Relaxed surfaces of CsLiGa2Cl4S2 (P31)

Miller indices refer to the conventional cell with roughly a = 10.3 Å, c = 9.2 Å. A slab's termination, or an adsorbate's site, needn't be the most stable one. Unless it was free, the lattice is the bulk crystal's, which may come from another functional.

A (10-10) slab (24 Cl, 6 Cs, 12 Ga, 6 Li and 12 S atoms), relaxed in r2SCAN with the first 34 atoms held:
60
Lattice="9.1726 0 0 0 10.0855 0 0 0 34.8918" pbc="T T F"
S 2.155 8.855 12.733
Cs 8.3 6.673 13.093
Cl 5.42 4.251 13.487
Li 3.085 4.612 13.505
Ga 9.054 2.294 13.886
Cl 2.143 2.455 13.88
S 8.27 0.278 14.382
Ga 2.939 8.277 14.726
Cl 5.201 8.201 14.869
Cl 2.38 6.113 15.178
Cl 8.495 3.767 15.535
Cs 5.243 1.681 16.092
Ga 0.16 9.737 16.225
S 2.361 9.536 16.476
Cl 8.477 7.644 16.621
Li 6.143 7.448 16.924
Cl 5.437 5.249 17.388
Li 0.028 3.069 17.671
Cl 8.518 0.846 17.967
Cl 2.362 3.234 17.993
Cl 5.461 8.816 18.701
Cs 2.185 6.774 18.915
Cl 8.258 4.472 19.351
Ga 5.996 4.558 19.487
S 5.418 2.413 19.703
Ga 3.218 2.529 20.003
Cl 2.403 0.423 20.166
Ga 6.276 7.905 20.606
S 8.476 8.222 20.656
S 5.213 5.995 20.985
S 2.155 3.812 21.467
Cs 8.3 1.63 21.827
Cl 5.42 9.293 22.222
Li 3.085 9.654 22.239
Cl 4.688 0.379 8.581
Li 6.462 1.808 8.737
Cl 1.976 8.189 9.367
Cl 7.773 0.137 9.803
Cl 5.79 3.738 9.827
Cs 1.989 1.535 10.4
Ga 5.674 9.705 10.54
S 5.345 7.548 10.822
Ga 3.124 7.577 11.153
Cl 2.45 5.407 11.415
Ga 6.267 2.869 11.867
S 8.468 3.211 11.952
S 5.125 1.006 12.207
Ga 8.965 7.404 22.658
Cl 2.098 7.646 22.833
S 8.562 5.39 23.418
Cl 5.145 2.829 23.502
Ga 2.961 3.198 23.454
Cl 2.16 0.958 23.852
Cl 8.283 8.964 24.181
Li 1.325 8.997 24.892
Cs 5.528 6.073 25.047
Ga 0.588 5.285 25.34
S 2.535 4.191 25.368
Cl 1.25 7.228 26.362
Cl 8.288 4.481 26.768

A (10-10) slab (24 Cl, 6 Cs, 12 Ga, 6 Li and 12 S atoms), relaxed in r2SCAN with the first 30 atoms held:
60
Lattice="9.1726 0 0 0 10.0855 0 0 0 33.8235" pbc="T T F"
Ga 9.054 2.294 12.818
Cl 2.143 2.455 12.812
S 8.27 0.278 13.314
Ga 2.939 8.277 13.658
Cl 5.201 8.201 13.8
Cl 2.38 6.113 14.11
Cl 8.495 3.767 14.466
Cs 5.243 1.681 15.024
Ga 0.16 9.737 15.157
S 2.361 9.536 15.407
Cl 8.477 7.644 15.552
Li 6.143 7.448 15.856
Cl 5.437 5.249 16.319
Li 0.028 3.069 16.603
Cl 8.518 0.846 16.899
Cl 2.362 3.234 16.924
Cl 5.461 8.816 17.633
Cs 2.185 6.774 17.847
Cl 8.258 4.472 18.283
Ga 5.996 4.558 18.419
S 5.418 2.413 18.635
Ga 3.218 2.529 18.935
Cl 2.403 0.423 19.098
Ga 6.276 7.905 19.538
S 8.476 8.222 19.587
S 5.213 5.995 19.917
S 2.155 3.812 20.399
Cs 8.3 1.63 20.759
Cl 5.42 9.293 21.153
Li 3.085 9.654 21.171
Cl 2.461 8.402 8.227
Cl 5.496 3.616 8.824
Cs 2.175 1.686 9.231
Cl 8.155 9.593 9.501
S 5.446 7.382 10.005
Ga 3.212 7.606 10.142
Cl 2.377 5.482 10.3
Ga 6.137 9.419 10.253
Ga 6.26 2.87 10.728
S 8.471 3.151 10.846
S 5.126 0.983 11.226
S 2.161 8.847 11.672
Cs 8.418 6.6 12.025
Cl 5.418 4.237 12.388
Li 3.097 4.641 12.382
Cl 2.178 7.437 21.442
Ga 9.079 7.316 21.532
S 8.193 5.358 22.061
Ga 2.805 3.184 22.444
Cl 5.073 3.035 22.717
Cl 2.249 1.028 22.816
Cl 8.719 8.898 23.113
Cs 5.038 6.597 23.562
Ga 0.008 4.722 23.949
S 2.204 4.467 24.174
Li 6.085 1.565 24.375
Cl 8.227 2.686 24.39
Li 7.917 8.35 25.197
Cl 6.016 9.571 25.309
Cl 8.386 6.044 25.631

A (01-11) slab (24 Cl, 6 Cs, 12 Ga, 6 Li and 12 S atoms), relaxed in r2SCAN with the first 22 atoms held:
60
Lattice="10.0855 0 0 -5.0427 12.6659 0 0 0 28.9873" pbc="T T F"
Cl 6.113 1.34 12.302
S -1.863 9.532 12.539
Cl 5.249 5.078 12.811
Ga 8.277 1.434 13.015
Cl 2.455 0.274 13.079
Cl 4.472 8.475 13.334
Cs 1.681 4.044 13.615
Li 7.448 5.269 13.633
S 3.812 12.157 13.918
Li 4.612 0.697 14.001
Cl 8.201 3.17 14.472
Cl 0.846 7.709 14.515
Cl 0.423 11.44 15.031
Li 3.069 7.999 15.201
Cl -2.442 6.751 15.463
Cl 4.251 2.376 15.623
Ga 2.529 11.917 15.712
Cs -3.311 10.419 15.787
Cl 3.767 6.014 16.261
Ga -0.348 7.098 16.339
S 0.952 1.373 16.376
Cl 3.234 9.911 16.578
Cl 1.538 5.289 7.642
Cl 0.924 1.558 8.336
Cl 7.77 0.328 8.976
Li 3.005 1.403 9.205
Cs 7.738 4.115 9.192
Cl -0.669 8.202 9.296
Ga 2.703 5.353 9.401
Cl 4.062 3.62 9.483
Ga 9.752 0.526 9.969
S 6.05 7.384 10.029
Cl -1.187 12.12 9.991
S 5.388 11.147 10.467
S 2.529 6.707 11.034
Ga -2.069 7.949 10.978
S -0.462 2.227 11.422
Cs 1.619 10.381 11.514
Ga -2.741 11.309 11.498
Ga 4.713 6.948 11.716
Cl -1.235 6.004 11.907
S 0.337 5.093 16.964
S 7.444 0.643 17.415
Ga 2.833 1.893 17.427
Cs 6.65 4.068 17.642
S -0.594 8.815 17.716
Ga 2.332 5.293 17.925
Ga 9.55 1.19 18.055
Cl -1.384 12.627 18.31
Cl 5.989 9.2 18.752
S 3.202 3.496 18.906
Ga -2 8.109 19.346
Cl -0.795 2.87 19.421
Cl 2.778 6.958 19.414
Li -2.923 11.242 19.617
Cl 5.08 12.29 19.624
Li 5.22 7.166 19.708
Cs 1.794 10.592 19.719
S 7.35 6.28 20.132
Cl -1.481 9.823 20.848

A (11-20) slab (36 Cl, 9 Cs, 18 Ga, 9 Li and 18 S atoms), relaxed in r2SCAN with the first 64 atoms held:
90
Lattice="9.1726 0 0 0 17.4686 0 0 0 36.1899" pbc="T T F"
Ga 6.276 14.749 12.789
Ga 2.939 9.277 12.926
Cl 5.201 9.141 13.011
S 8.476 14.999 12.99
Cl 2.362 3.277 13.233
Cl 5.437 5.324 13.716
S 8.27 11.256 13.671
Cl 2.403 17.224 13.71
Cl 8.477 7.782 14.25
Ga 9.054 13.25 14.25
S 5.418 1.711 14.304
Cl 2.143 13.392 14.325
Li 6.143 7.46 14.415
Ga 3.218 1.661 14.621
Cl 5.42 15.144 14.882
Cl 8.258 3.67 15.029
Ga 0.16 9.792 14.954
S 2.361 9.493 15.07
Li 3.085 15.448 15.078
Ga 5.996 3.676 15.189
Cs 2.185 5.881 15.802
Cs 8.3 17.439 15.752
Cs 5.243 11.617 15.853
Cl 8.495 13.702 16.413
S 2.155 2.04 16.531
Cl 5.461 7.757 16.637
Cl 8.518 9.956 17.06
S 5.213 4.172 17.205
Cl 2.38 15.911 17.278
Ga 6.276 6.015 17.832
Li 0.028 12.029 17.914
Ga 2.939 0.543 17.968
S 8.476 6.265 18.033
Cl 5.201 0.406 18.054
Cl 2.362 12.011 18.275
S 8.27 2.522 18.714
Cl 2.403 8.49 18.753
Cl 5.437 14.058 18.759
Ga 9.054 4.516 19.292
S 5.418 10.445 19.347
Cl 8.477 16.516 19.292
Cl 2.143 4.658 19.367
Li 6.143 16.195 19.457
Ga 3.218 10.396 19.664
Cl 5.42 6.41 19.925
Ga 0.16 1.058 19.997
S 2.361 0.758 20.113
Li 3.085 6.714 20.121
Cl 8.258 12.404 20.071
Ga 5.996 12.41 20.232
Cs 8.3 8.705 20.795
Cs 2.185 14.616 20.845
Cs 5.243 2.883 20.896
Cl 8.495 4.967 21.456
S 2.155 10.775 21.574
Cl 5.461 16.491 21.68
Cl 8.518 1.221 22.103
S 5.213 12.906 22.248
Cl 2.38 7.177 22.32
Ga 6.276 14.749 22.875
Li 0.028 3.295 22.957
Ga 2.939 9.277 23.011
Cl 5.201 9.141 23.097
S 8.476 14.999 23.076
Cl 2.606 9.027 7.891
Cl 4.534 13.961 8.699
S 5.797 10.515 9.102
Li 6.22 15.346 9.468
Ga 3.891 9.422 9.612
Cl 7.733 13.543 9.583
Cl 4.778 7.32 10.054
Ga 5.736 12.489 10.055
Cs 8.423 8.706 10.692
Cs 1.976 14.129 10.92
S 2.475 10.415 11.1
Cl 5.676 16.451 11.418
Li 4.023 5.86 11.816
S 5.177 12.904 12.172
Cl 2.212 7.114 12.443
S 8.276 11.238 23.764
Ga 8.863 13.275 24.425
Cl 8.343 7.82 24.503
Cl 5.232 15.146 24.799
Ga 0.159 9.721 25.039
S 2.366 9.482 25.14
Cl 1.827 13.288 25.21
Cs 5.219 11.584 25.572
Cl 7.958 13.665 26.519
Li 0.563 12.297 26.999
Cl 8.862 10.179 27.246

A (10-11) slab (24 Cl, 6 Cs, 12 Ga, 6 Li and 12 S atoms), relaxed in r2SCAN with the first 21 atoms held:
60
Lattice="10.0855 0 0 5.0427 12.6659 0 0 0 28.9069" pbc="T T F"
S 4.09 9.011 12.504
Cl 4.197 0.82 12.598
Cl 9.016 4.941 12.67
Ga 6.852 5.657 12.729
Li 1.974 1.518 12.854
Ga 12.266 10.042 12.963
Cl 5.613 12.343 13.421
Cl 10.878 8.308 13.542
S 5.593 4.032 13.597
Cl 6.927 7.197 14.391
S 11.949 11.601 14.515
Cl 1.809 2.987 14.696
Cs 8.354 2.223 15.243
Cs 8.455 10.666 15.243
Cs 3.361 6.384 15.306
S 4.765 9.755 16.156
Cl 4.619 1.518 16.299
Ga 12.834 10.665 16.337
Cl 9.88 5.631 16.379
Li 7.68 6.462 16.53
Ga 2.514 2.221 16.742
S 11.957 4.886 8.066
Cl 6.955 8.991 8.357
Cs 8.737 4.245 9.098
Cs 3.363 7.869 9.123
Cs 8.287 12.442 9.303
S 4.738 3.096 9.79
Ga 2.674 4.033 9.834
Cl 9.731 7.593 9.997
Cl 4.865 11.598 10.053
Ga 7.586 8.262 10.378
Cl 1.282 2.348 10.745
S 6.324 6.462 10.723
Li 13.009 12.439 10.926
Cl 11.398 10.815 10.98
Cl 7.505 1.871 11.536
Cl 2.584 5.494 11.668
S 7.708 10.001 11.775
Ga 5.328 2.662 11.87
Li 10.595 6.562 11.972
Ga 5.579 10.572 12.02
S 1.213 0.464 17.017
Cl 11.351 9.119 17.112
Cl 6.356 4.678 17.379
Cl 12.606 12.36 17.819
Cl 7.433 8.306 17.874
S 2.694 4.062 17.994
Li 5.332 0.442 18.336
Ga 10.676 4.66 18.298
Ga 5.402 9.307 18.262
Cl 8.934 11.403 18.747
Ga 7.308 3.453 18.91
Cl 4.177 7.511 18.966
S 9.366 2.969 19.068
Li 12.025 8.024 19.066
Ga 6.828 12.325 19.061
Cl 10.548 6.357 19.74
Cl 5.783 2.352 19.927
S 5.492 10.752 19.898
Cl 2.195 1.223 20.512
